Relaxed structures from a DFT study of an O vacancy holding one H in amorphous InGaZnO4 of low density (5.24 g/cm³)

They can include metastable forms and reference structures, such as a clean host or a free molecule. Learned potentials proposed many of the starting structures, and made any amorphous part.

A periodic cell (24 Ga, 1 H, 24 In, 95 O and 24 Zn atoms, charge +1), relaxed in r2SCAN:
168
Lattice="13.4899 0 0 0 13.4899 0 0 0 13.4899" pbc="T T T"
Ga 0.199 4.111 0.016
O 11.592 8.276 0.052
O 10.074 11.228 0.346
In 7.546 1.583 0.528
O 9.339 2.73 0.538
Zn 8.18 12.173 0.621
O 5.422 0.96 0.668
O 7.15 10.59 0.716
O 2.749 1.999 0.804
Ga 7.507 7.43 0.808
O 7.963 5.664 0.881
In 4.529 3.079 1.029
O 0.562 9.144 1.284
O 2.64 6.62 1.415
O 8.804 0.214 1.509
O 6.52 3.365 1.472
Zn 0.786 6.147 1.548
In 3.688 0.08 1.572
O 10.788 4.794 1.567
Ga 12.413 8.445 1.711
Zn 10.761 0.398 1.799
O 0.584 4.118 1.796
Zn 2.43 8.651 1.753
O 3.308 10.428 1.758
Ga 10.045 3.186 2.17
Ga 10.411 10.96 2.201
Ga 7.349 10.039 2.413
O 7.677 8.156 2.523
O 12.822 6.865 2.587
O 11.367 2.048 2.669
In 1.751 2.676 2.686
O 5.665 6.286 2.668
O 11.174 9.355 2.692
O 3.557 3.749 2.801
In 7.255 4.867 2.754
O 11.363 12.344 2.877
Ga 11.43 5.732 2.983
O 2.433 0.731 3.107
In 3.666 5.791 3.106
O 8.891 10.573 3.169
O 8.706 3.443 3.324
O 5.766 9.853 3.311
Ga 4.165 10.826 3.332
O 4.532 12.66 3.342
O 3.657 7.926 3.461
Ga 5.613 7.979 3.451
Zn 9.551 8.574 3.595
O 10.381 6.817 4.143
Ga 12.218 2.681 4.198
O 0.535 2.308 4.321
O 11.894 4.505 4.309
Ga 3.604 0.375 4.463
Zn 11.952 11.845 4.581
O 7.472 5.333 4.79
O 3.275 10.392 4.854
Zn 8.866 3.797 5.13
O 4.017 5.281 5.152
O 4.415 1.813 5.29
O 5.701 7.893 5.329
Zn 3.303 8.525 5.275
O 11.812 1.407 5.482
O 8.702 8.728 5.529
O 0.127 12.227 5.535
Zn 8.853 6.582 5.598
In 0.388 0.774 5.768
Ga 4.041 3.522 5.824
In 11.687 6.06 5.917
Zn 2.093 11.491 5.881
O 11.379 10.637 5.976
O 2.799 13.305 6.027
In 5.845 5.841 6.08
O 9.904 5.025 6.258
Ga 7.044 8.586 6.426
O 8.924 2.599 6.621
Ga 10.202 9.362 6.566
O 2.444 3.73 6.715
O 2.491 7.558 6.653
Zn 10.518 1.391 6.845
O 5.606 3.875 6.827
Zn 1.906 5.638 6.787
O 13.438 5.765 6.853
O 10.915 7.738 7.043
Zn 4.263 0.723 7.07
O 7.447 6.835 7.104
Zn 13.069 10.925 7.082
O 1.424 10.356 7.252
O 6.157 0.693 7.505
In 7.072 2.578 7.513
O 0.575 1.502 7.639
O 6.417 9.579 7.781
Ga 9.833 4.137 7.887
Ga 1.74 8.699 7.905
O 10.193 0.029 8.124
Ga 1.957 2.626 8.111
O 9.535 10.072 8.144
Zn 10.523 11.723 8.333
O 11.017 2.748 8.41
O 3.491 1.703 8.541
O 8.015 4.261 8.643
Zn 13.237 6.397 8.635
O 5.161 6.653 8.649
O 0.16 8.283 8.723
O 10.716 5.53 8.774
O 2.075 5.733 8.806
O 12.298 11.17 8.817
Zn 10.38 7.453 8.932
Zn 12.899 2.22 9.039
Zn 5.043 8.864 8.979
Ga 6.857 0.049 9.073
In 7.15 6.229 9.151
O 3.101 8.546 9.331
O 8.03 1.519 9.419
Ga 3.514 6.642 9.407
In 7.891 9.738 9.389
O 7.678 11.999 9.522
O 1.068 3.153 9.62
O 8.589 7.616 9.713
H 5.57 3.124 9.757
In 10.205 1.186 9.863
Ga 4.576 1.902 10.011
In 12.675 9.647 10.079
O 5.442 0.266 10.225
Zn 11.241 4.586 10.322
O 12.976 5.607 10.408
O 12.178 1.205 10.526
O 6.243 8.926 10.453
In 7.934 3.308 10.581
In 1.446 4.899 10.675
O 11.085 8.345 10.652
O 9.988 3.166 11.022
O 7.441 5.39 11.18
O 3.024 6.393 11.216
Zn 2.185 8.368 11.223
Ga 8.335 12.227 11.226
O 10.017 12.946 11.23
O 8.542 10.389 11.446
Zn 8.88 6.804 11.513
O 0.313 8.536 11.504
O 3.854 1.721 11.669
O 10.525 5.805 11.886
In 12.332 7.019 11.969
O 12.029 10.747 12.012
O 1.582 10.917 12.19
O 5.21 11.148 12.188
Ga 12.555 1.399 12.281
O 6.978 2.729 12.293
Zn 1.44 12.704 12.346
In 5.231 13.297 12.266
O 0.871 0.943 12.352
O 1.662 3.782 12.413
In 6.597 9.558 12.391
Ga 2.306 2.081 12.482
In 10.208 9.42 12.454
O 7.396 13.158 12.509
Ga 11.124 12.256 12.56
O 12.293 3.125 12.872
O 8.519 8.149 12.906
O 3.107 8.618 12.914
In 10.401 4.109 13.005
Zn 0.178 9.845 13.007
In 6.701 4.649 13.053
O 0.055 5.905 13.225
In 3.982 6.756 13.181
In 3.471 10.646 13.158
O 3.282 12.804 13.222
O 4.669 4.811 13.308
O 11.785 0.194 13.465
O 5.871 7.791 13.481

A periodic cell (24 Ga, 1 H, 24 In, 95 O and 24 Zn atoms, charge +1), relaxed in HSE06:
168
Lattice="13.4899 0 0 0 13.4899 0 0 0 13.4899" pbc="T T T"
O 11.578 8.276 0.049
O 10.071 11.237 0.358
In 7.538 1.602 0.527
O 9.315 2.764 0.524
Zn 8.174 12.19 0.628
O 5.427 0.975 0.652
O 7.159 10.594 0.729
O 2.761 2.018 0.788
Ga 7.506 7.446 0.796
O 7.931 5.676 0.866
In 4.522 3.106 1.017
O 0.532 9.169 1.286
O 2.641 6.629 1.417
O 8.794 0.243 1.502
O 6.503 3.378 1.465
Zn 0.787 6.128 1.538
In 3.717 0.108 1.57
O 10.77 4.794 1.576
Ga 12.398 8.446 1.705
Zn 2.398 8.656 1.726
Zn 10.762 0.387 1.811
O 0.598 4.1 1.771
O 3.303 10.41 1.758
Ga 10.018 3.187 2.16
Ga 10.394 10.957 2.21
Ga 7.35 10.03 2.42
O 7.726 8.166 2.498
O 12.821 6.867 2.568
O 11.336 2.054 2.667
In 1.758 2.676 2.678
In 7.258 4.877 2.727
O 5.673 6.308 2.68
O 11.153 9.348 2.682
O 3.538 3.771 2.764
O 11.362 12.327 2.886
Ga 11.44 5.73 2.976
O 2.498 0.77 3.106
In 3.679 5.791 3.094
O 8.875 10.596 3.179
O 8.683 3.44 3.311
O 5.754 9.836 3.292
Ga 4.157 10.825 3.324
O 4.54 12.651 3.318
O 3.635 7.899 3.487
Ga 5.568 7.986 3.477
Zn 9.54 8.556 3.582
Ga 12.207 2.688 4.175
O 10.413 6.81 4.153
O 0.511 2.264 4.275
O 11.92 4.511 4.297
Ga 3.649 0.375 4.465
Zn 11.971 11.803 4.579
O 7.511 5.345 4.749
O 3.244 10.384 4.825
Zn 8.853 3.789 5.12
O 4.071 5.248 5.116
O 4.439 1.818 5.3
O 5.735 7.873 5.329
Zn 3.197 8.53 5.259
O 11.786 1.446 5.483
O 8.712 8.709 5.542
O 0.131 12.243 5.542
Zn 8.877 6.579 5.612
In 0.318 0.783 5.754
Ga 4.065 3.52 5.842
In 11.686 6.053 5.901
Zn 2.115 11.496 5.906
In 5.889 5.816 6.001
O 11.397 10.607 5.981
O 2.896 13.259 6.022
O 9.919 5.004 6.253
Ga 7.054 8.562 6.438
O 8.897 2.598 6.613
Ga 10.207 9.349 6.572
O 2.459 3.732 6.707
O 2.441 7.554 6.655
Zn 10.479 1.392 6.842
O 5.635 3.891 6.832
Zn 1.872 5.631 6.827
O 13.406 5.756 6.87
O 10.904 7.719 7.042
Zn 4.296 0.695 7.076
O 7.431 6.798 7.101
Zn 13.082 10.915 7.095
O 1.432 10.341 7.255
O 6.186 0.699 7.525
In 7.072 2.582 7.535
O 0.594 1.486 7.609
O 6.436 9.56 7.784
Ga 9.842 4.133 7.886
Ga 1.733 8.69 7.931
O 10.213 0.027 8.131
Ga 1.969 2.614 8.088
O 9.534 10.064 8.144
Zn 10.529 11.716 8.335
O 11.01 2.742 8.406
O 3.501 1.699 8.527
Zn 13.163 6.416 8.635
O 8.032 4.244 8.658
O 0.144 8.286 8.734
O 10.713 5.53 8.777
O 2.124 5.716 8.823
O 5.185 6.703 8.778
O 12.3 11.154 8.828
Zn 10.346 7.452 8.934
Zn 12.91 2.192 9.018
Zn 5.06 8.854 9.006
Ga 6.873 0.053 9.091
In 7.159 6.195 9.142
O 3.088 8.544 9.346
O 8.046 1.518 9.439
In 7.892 9.755 9.393
Ga 3.52 6.651 9.462
O 7.701 12.011 9.528
O 1.06 3.163 9.572
H 5.578 3.102 9.735
O 8.556 7.611 9.707
In 10.217 1.185 9.86
Ga 4.575 1.881 10.002
In 12.65 9.636 10.087
O 5.449 0.254 10.232
Zn 11.231 4.601 10.332
O 12.977 5.617 10.415
O 12.181 1.211 10.525
O 6.25 9.034 10.472
In 7.96 3.299 10.596
In 1.433 4.892 10.643
O 11.074 8.338 10.658
O 10.001 3.163 11.028
O 7.452 5.372 11.174
O 2.991 6.4 11.249
Zn 2.167 8.377 11.245
Ga 8.347 12.232 11.233
O 10.018 12.966 11.245
Zn 8.875 6.802 11.512
O 0.29 8.546 11.509
O 8.563 10.401 11.454
O 3.84 1.708 11.649
O 10.527 5.799 11.899
In 12.325 7.022 11.978
O 12.006 10.747 12.015
O 1.591 10.924 12.203
O 5.201 11.162 12.238
O 0.877 0.948 12.34
Ga 12.56 1.39 12.279
O 6.981 2.74 12.292
Zn 1.472 12.716 12.345
In 5.236 13.293 12.27
O 1.645 3.776 12.373
In 6.6 9.588 12.409
Ga 2.307 2.086 12.474
In 10.203 9.423 12.461
O 7.394 13.153 12.507
Ga 11.114 12.257 12.569
O 12.296 3.111 12.881
O 8.523 8.153 12.896
O 3.103 8.627 12.928
In 10.424 4.104 13.008
In 6.698 4.652 13.036
Zn 0.165 9.867 13.002
O 0.024 5.893 13.231
In 3.981 6.774 13.185
In 3.463 10.653 13.175
O 3.291 12.811 13.246
O 4.679 4.837 13.307
O 11.797 0.187 13.462
Ga 0.204 4.105 13.485
O 5.872 7.808 13.47

A periodic cell (24 Ga, 24 In, 96 O and 24 Zn atoms), relaxed in r2SCAN:
168
Lattice="13.4899 0 0 0 13.4899 0 0 0 13.4899" pbc="T T T"
O 11.588 8.269 0.042
O 10.096 11.232 0.334
In 7.568 1.59 0.576
O 9.377 2.707 0.572
Zn 8.206 12.175 0.591
O 5.445 0.95 0.678
O 7.173 10.595 0.709
O 2.779 2.011 0.78
Ga 7.508 7.442 0.802
O 7.967 5.678 0.886
In 4.558 3.077 1.054
O 0.563 9.172 1.267
O 2.637 6.628 1.395
In 3.698 0.076 1.549
O 8.821 0.197 1.525
O 6.536 3.364 1.528
O 10.792 4.815 1.542
Zn 0.788 6.139 1.557
Ga 12.42 8.461 1.69
Zn 2.433 8.665 1.716
O 3.305 10.45 1.728
Zn 10.779 0.418 1.784
O 0.604 4.11 1.77
Ga 10.071 3.216 2.189
Ga 10.416 10.973 2.188
Ga 7.356 10.055 2.408
O 7.684 8.172 2.516
O 12.832 6.892 2.583
O 11.387 2.061 2.667
In 1.752 2.663 2.669
O 5.67 6.298 2.674
O 11.18 9.367 2.678
O 3.555 3.744 2.814
In 7.283 4.89 2.761
O 11.379 12.353 2.863
Ga 11.43 5.76 2.951
O 2.419 0.71 3.073
In 3.663 5.803 3.078
O 8.9 10.588 3.163
O 5.764 9.87 3.291
Ga 4.151 10.827 3.316
O 4.525 12.656 3.323
O 8.747 3.483 3.357
O 3.654 7.952 3.427
Ga 5.606 7.998 3.435
Zn 9.551 8.584 3.586
O 10.387 6.831 4.124
Ga 12.221 2.711 4.196
O 0.528 2.29 4.303
O 11.947 4.541 4.265
Ga 3.58 0.359 4.447
Zn 11.966 11.825 4.556
O 7.491 5.378 4.779
O 3.248 10.386 4.828
O 3.962 5.331 5.122
O 4.382 1.812 5.242
Zn 8.76 3.77 5.194
Zn 3.265 8.52 5.248
O 5.693 7.922 5.314
O 11.779 1.482 5.507
O 8.695 8.752 5.51
O 0.122 12.232 5.534
Zn 8.878 6.586 5.624
Ga 4.022 3.539 5.738
In 0.327 0.783 5.771
In 11.704 6.063 5.87
O 11.394 10.612 5.938
Zn 2.107 11.483 5.916
In 5.83 5.877 6.032
O 2.849 13.267 6.031
O 9.937 5.005 6.23
Ga 7.045 8.593 6.418
Ga 10.195 9.37 6.544
O 5.623 3.905 6.643
O 2.471 7.543 6.626
O 8.828 2.613 6.697
O 2.431 3.704 6.655
Zn 10.437 1.443 6.846
Zn 1.899 5.618 6.786
O 13.437 5.765 6.839
Zn 4.329 0.723 7.033
O 10.878 7.73 7.004
O 7.446 6.849 7.089
Zn 13.059 10.916 7.066
O 1.4 10.307 7.237
O 6.208 0.691 7.482
O 0.602 1.474 7.635
In 6.954 2.689 7.673
O 6.42 9.596 7.767
Ga 9.888 4.181 7.886
Ga 1.704 8.641 7.898
O 10.326 0.042 8.117
Ga 1.994 2.61 8.077
O 9.553 10.069 8.138
O 11.046 2.786 8.413
Zn 10.525 11.729 8.35
O 3.534 1.706 8.502
Zn 13.021 6.34 8.616
O 5.193 6.707 8.64
O 8.174 4.366 8.666
O 10.904 5.587 8.72
O 0.128 8.207 8.719
O 2.182 5.658 8.777
O 12.305 11.143 8.808
Zn 10.36 7.479 8.914
Ga 6.898 0.048 9.049
Zn 12.915 2.224 9.012
Zn 5.048 8.857 8.963
In 7.156 6.196 9.151
O 3.088 8.524 9.313
Ga 3.556 6.624 9.402
In 7.891 9.743 9.378
O 8.137 1.407 9.506
O 5.905 3.137 9.525
O 7.713 11.981 9.493
O 1.092 3.135 9.583
O 8.586 7.615 9.703
In 10.228 1.204 9.87
Ga 4.642 1.896 9.959
In 12.69 9.62 10.061
O 5.463 0.226 10.204
Zn 11.208 4.58 10.319
O 12.989 5.573 10.438
O 6.239 8.954 10.447
O 12.199 1.233 10.526
In 7.809 3.261 10.551
In 1.466 4.889 10.616
O 11.091 8.342 10.643
O 9.937 3.197 11.011
O 7.435 5.415 11.208
O 3.043 6.396 11.209
Zn 2.194 8.345 11.203
Ga 8.368 12.24 11.193
O 10.066 12.92 11.211
O 8.56 10.394 11.436
Zn 8.868 6.795 11.515
O 0.325 8.532 11.499
O 3.918 1.793 11.634
O 10.525 5.808 11.881
In 12.338 7.008 11.963
O 12.052 10.737 12.005
O 1.594 10.941 12.17
O 5.236 11.161 12.193
In 5.275 13.318 12.249
O 0.913 0.974 12.329
Ga 12.589 1.41 12.276
Zn 1.465 12.73 12.323
Ga 2.359 2.113 12.448
O 7.013 2.726 12.376
O 1.669 3.798 12.38
In 10.217 9.42 12.436
In 6.619 9.571 12.383
O 7.435 13.153 12.493
Ga 11.157 12.252 12.552
O 12.296 3.128 12.875
O 8.521 8.159 12.9
O 3.104 8.627 12.905
In 10.377 4.085 12.975
Zn 0.195 9.861 12.984
In 6.711 4.654 13.055
In 3.485 10.66 13.127
O 0.047 5.919 13.247
In 3.992 6.764 13.168
O 3.308 12.828 13.182
O 4.685 4.827 13.357
O 11.823 0.193 13.455
Ga 0.209 4.123 13.476
O 5.87 7.813 13.485

A periodic cell (24 Ga, 1 H, 24 In, 95 O and 24 Zn atoms, net moment 1 μB), relaxed in r2SCAN:
168
Lattice="13.4899 0 0 0 13.4899 0 0 0 13.4899" pbc="T T T"
In 5.065 3.044 0.021
O 11.706 8.304 0.034
O 6.034 7.894 0.193
O 10.14 11.194 0.324
O 5.625 0.761 0.435
O 9.402 2.7 0.51
In 4.239 6.893 0.535
In 7.61 1.633 0.616
Zn 8.283 12.173 0.606
O 7.188 10.626 0.663
O 3.118 2.311 0.75
Ga 7.648 7.255 0.864
O 8.046 5.536 1.029
O 8.864 0.21 1.518
In 3.904 0.316 1.481
O 0.511 9.119 1.46
O 10.859 4.778 1.56
O 6.282 3.005 1.711
O 0.671 4.069 1.713
Zn 0.662 6.097 1.662
Zn 10.811 0.371 1.798
O 2.482 6.633 1.789
Ga 12.349 8.395 1.777
O 3.233 10.366 1.85
Ga 10.04 3.213 2.145
Zn 2.275 8.685 2.167
Ga 10.386 10.919 2.195
Ga 7.325 10.001 2.339
O 5.298 6.355 2.48
In 6.99 4.704 2.604
O 7.614 8.116 2.598
O 11.297 2.026 2.704
In 1.918 2.761 2.66
O 12.709 6.843 2.707
O 11.056 9.276 2.711
O 11.386 12.282 2.855
O 2.554 0.812 2.968
Ga 11.304 5.714 3.052
O 8.829 10.612 3.109
O 5.737 9.849 3.23
O 4.596 12.697 3.245
O 8.705 3.537 3.312
Ga 4.192 10.887 3.321
Ga 5.628 7.971 3.43
In 3.447 5.9 3.522
O 3.412 3.814 3.662
O 3.604 8.045 3.685
Zn 9.444 8.583 3.704
O 0.527 2.254 4.182
Ga 12.229 2.672 4.168
O 10.187 6.735 4.197
O 11.827 4.474 4.341
Ga 3.662 0.381 4.373
O 6.949 5.416 4.561
Zn 11.972 11.796 4.559
O 3.419 10.565 4.941
Zn 9.009 3.298 5.069
Zn 8.594 6.126 5.24
O 4.583 1.686 5.268
O 5.711 7.984 5.328
O 11.827 1.449 5.51
Ga 3.929 3.444 5.498
Zn 3.688 8.74 5.516
O 0.137 12.245 5.475
O 3.597 5.533 5.607
O 8.756 8.968 5.559
In 0.451 0.802 5.696
Zn 2.08 11.59 5.814
O 2.698 13.445 5.904
In 11.499 5.979 6.034
O 11.465 10.652 6.012
O 9.752 4.793 6.168
In 5.622 5.901 6.212
Ga 7.16 8.559 6.386
O 2.363 3.305 6.537
O 5.474 3.83 6.607
Zn 1.749 5.176 6.577
Ga 10.271 9.394 6.609
O 8.838 2.364 6.657
O 13.416 5.82 6.681
Zn 10.586 1.278 6.907
O 7.548 6.755 6.889
Zn 4.269 0.747 7.014
O 11.029 7.775 7.074
O 2.939 7.967 7.068
Zn 13.094 11.095 7.137
In 6.915 2.595 7.436
O 1.508 10.718 7.404
O 6.128 0.685 7.642
O 0.492 1.285 7.672
O 6.497 9.446 7.822
Ga 9.732 4.016 7.868
Ga 1.937 2.358 8.06
Ga 1.905 9.121 8.081
O 10.202 0.02 8.243
O 9.659 10.08 8.226
O 10.98 2.709 8.413
O 5.194 6.532 8.361
Zn 13.487 6.58 8.45
O 1.967 5.749 8.459
Zn 10.6 11.738 8.518
O 3.44 1.471 8.611
O 7.939 4.149 8.593
O 10.632 5.481 8.62
Ga 3.389 6.878 8.691
O 0.325 8.454 8.708
In 7.282 6.228 8.917
Zn 10.506 7.449 8.937
O 12.395 11.228 8.911
Zn 12.861 2.178 9.011
Zn 5.098 8.983 9.122
Ga 6.866 0.072 9.211
In 7.979 9.665 9.378
H 5.631 2.931 9.53
O 1.057 3.134 9.458
O 3.208 8.719 9.501
O 7.636 11.95 9.537
O 8.027 1.483 9.648
O 8.687 7.574 9.64
In 10.17 1.249 9.954
Ga 4.567 1.825 10.013
Zn 11.213 4.684 10.244
In 12.82 9.688 10.152
O 13.019 5.692 10.253
O 5.383 0.206 10.36
In 1.495 4.893 10.406
O 6.374 8.768 10.492
O 12.171 1.296 10.591
O 11.217 8.351 10.617
In 7.794 3.355 10.71
O 3.151 6.298 10.688
O 7.227 5.488 10.944
O 9.887 3.286 11.005
In 5.027 5.343 11.146
Ga 8.499 12.118 11.151
O 10.17 12.845 11.161
Zn 2.388 8.099 11.322
O 8.646 10.282 11.397
Zn 8.757 6.765 11.475
O 0.49 8.494 11.538
O 3.878 2.397 11.609
O 10.51 5.865 11.808
In 12.409 7.022 11.903
O 12.106 10.692 12.029
O 5.138 10.872 12.165
Ga 12.596 1.453 12.339
O 1.501 3.898 12.26
In 5.446 12.92 12.293
O 6.82 2.691 12.37
In 10.279 9.362 12.439
In 6.698 9.466 12.424
O 7.56 12.99 12.429
O 0.959 1.053 12.503
Ga 2.317 2.302 12.546
O 1.531 10.974 12.466
Ga 11.229 12.215 12.561
Zn 1.524 12.783 12.6
O 12.206 3.165 12.896
O 8.598 8.069 12.934
In 10.286 4.221 13.001
O 3.228 8.427 13.021
O 4.604 5.064 13.139
Zn 0.207 9.72 13.107
O 3.417 12.788 13.237
O 13.408 5.965 13.345
In 3.419 10.521 13.269
O 11.862 0.169 13.467
Ga 0.12 4.175 13.455

A periodic cell (24 Ga, 1 H, 24 In, 95 O and 24 Zn atoms, net moment 1 μB), relaxed in HSE06:
168
Lattice="13.4899 0 0 0 13.4899 0 0 0 13.4899" pbc="T T T"
In 5.07 3.062 0.016
O 11.688 8.288 0.031
O 6.029 7.915 0.204
O 10.144 11.193 0.331
O 5.64 0.76 0.436
O 9.384 2.724 0.512
In 4.247 6.897 0.532
In 7.599 1.658 0.641
Zn 8.283 12.186 0.597
O 3.135 2.323 0.731
O 7.213 10.618 0.676
Ga 7.638 7.275 0.875
O 8.021 5.564 1.066
O 8.856 0.23 1.509
In 3.923 0.336 1.474
O 0.492 9.124 1.46
O 10.843 4.775 1.566
Zn 0.672 6.095 1.638
O 6.269 3.025 1.71
O 0.704 4.064 1.685
Zn 10.809 0.364 1.811
O 2.49 6.645 1.794
Ga 12.338 8.389 1.766
O 3.231 10.365 1.854
Ga 10.022 3.218 2.147
Zn 2.261 8.694 2.174
Ga 10.379 10.914 2.199
Ga 7.328 10.014 2.355
O 5.291 6.376 2.482
In 6.99 4.709 2.614
O 7.617 8.135 2.606
O 11.272 2.03 2.712
In 1.92 2.768 2.664
O 12.709 6.835 2.684
O 11.043 9.267 2.698
O 11.383 12.268 2.863
O 2.587 0.843 2.953
Ga 11.315 5.706 3.049
O 8.828 10.627 3.122
O 5.731 9.857 3.224
O 4.589 12.704 3.234
O 8.683 3.516 3.312
Ga 4.189 10.896 3.32
Ga 5.621 7.984 3.436
In 3.456 5.914 3.516
O 3.386 3.837 3.666
O 3.604 8.047 3.693
Zn 9.44 8.576 3.704
O 0.517 2.224 4.161
Ga 12.224 2.663 4.163
O 10.204 6.722 4.205
O 11.832 4.465 4.335
Ga 3.674 0.394 4.364
O 6.95 5.43 4.557
Zn 11.982 11.77 4.564
O 3.419 10.572 4.935
Zn 9.011 3.299 5.068
O 4.581 1.698 5.267
Zn 8.595 6.125 5.256
O 5.72 7.989 5.329
O 11.822 1.456 5.514
Ga 3.928 3.457 5.491
Zn 3.69 8.748 5.517
O 0.139 12.247 5.478
O 3.61 5.548 5.591
O 8.759 8.945 5.57
In 0.427 0.795 5.686
Zn 2.093 11.6 5.828
O 2.715 13.447 5.886
In 11.494 5.979 6.02
O 11.476 10.621 6.017
O 9.762 4.784 6.171
In 5.622 5.908 6.205
Ga 7.16 8.554 6.398
O 2.371 3.325 6.533
O 5.48 3.841 6.585
Zn 1.745 5.189 6.575
Ga 10.273 9.377 6.617
O 8.814 2.364 6.655
O 13.402 5.837 6.664
Zn 10.561 1.281 6.907
O 7.533 6.748 6.9
Zn 4.277 0.738 7.009
O 11.02 7.756 7.081
O 2.953 7.99 7.083
Zn 13.106 11.074 7.148
In 6.896 2.603 7.423
O 1.524 10.725 7.415
O 0.508 1.284 7.649
O 6.138 0.698 7.659
O 6.504 9.447 7.828
Ga 9.718 4.003 7.87
Ga 1.943 2.362 8.041
Ga 1.917 9.131 8.097
O 9.646 10.069 8.222
O 10.221 0.015 8.25
O 10.969 2.703 8.412
O 1.961 5.775 8.448
O 5.192 6.519 8.359
Zn 0.002 6.604 8.431
Zn 10.601 11.726 8.512
O 3.443 1.481 8.599
O 7.926 4.126 8.592
O 10.585 5.469 8.637
Ga 3.396 6.883 8.695
O 0.331 8.474 8.711
In 7.27 6.197 8.917
Zn 10.467 7.433 8.94
O 12.391 11.202 8.917
Zn 12.869 2.154 8.998
Zn 5.1 9.021 9.142
Ga 6.876 0.077 9.225
O 1.051 3.153 9.416
In 7.98 9.664 9.384
H 5.643 2.918 9.514
O 3.214 8.718 9.509
O 7.648 11.954 9.534
O 8.648 7.562 9.643
O 8.044 1.463 9.696
In 10.178 1.241 9.954
Ga 4.568 1.811 10.006
Zn 11.199 4.694 10.247
O 13.015 5.704 10.245
In 12.799 9.669 10.158
O 5.384 0.198 10.367
In 1.477 4.897 10.378
O 6.374 8.84 10.509
O 12.171 1.304 10.591
O 11.207 8.337 10.622
In 7.801 3.339 10.725
O 3.134 6.283 10.676
O 7.218 5.461 10.932
O 9.887 3.277 11.013
In 5.002 5.303 11.129
Ga 8.509 12.112 11.146
O 10.171 12.849 11.178
Zn 2.383 8.09 11.331
O 8.667 10.28 11.394
Zn 8.744 6.745 11.483
O 0.475 8.489 11.538
O 3.885 2.405 11.592
O 10.511 5.847 11.827
In 12.401 7.018 11.905
O 12.097 10.68 12.033
O 1.499 3.889 12.221
O 5.139 10.88 12.214
Ga 12.615 1.434 12.334
In 5.451 12.921 12.299
O 6.821 2.698 12.384
In 10.274 9.353 12.444
In 6.701 9.481 12.443
O 7.551 12.958 12.417
O 0.979 1.053 12.481
Ga 2.331 2.308 12.533
O 1.553 10.972 12.475
Ga 11.227 12.205 12.567
Zn 1.562 12.786 12.595
O 12.23 3.142 12.908
O 8.591 8.065 12.933
In 10.331 4.188 12.997
O 3.234 8.424 13.024
O 4.603 5.077 13.129
Zn 0.213 9.729 13.1
O 13.406 5.949 13.327
In 3.422 10.515 13.283
O 3.434 12.794 13.254
Ga 0.143 4.166 13.435
O 11.882 0.153 13.46
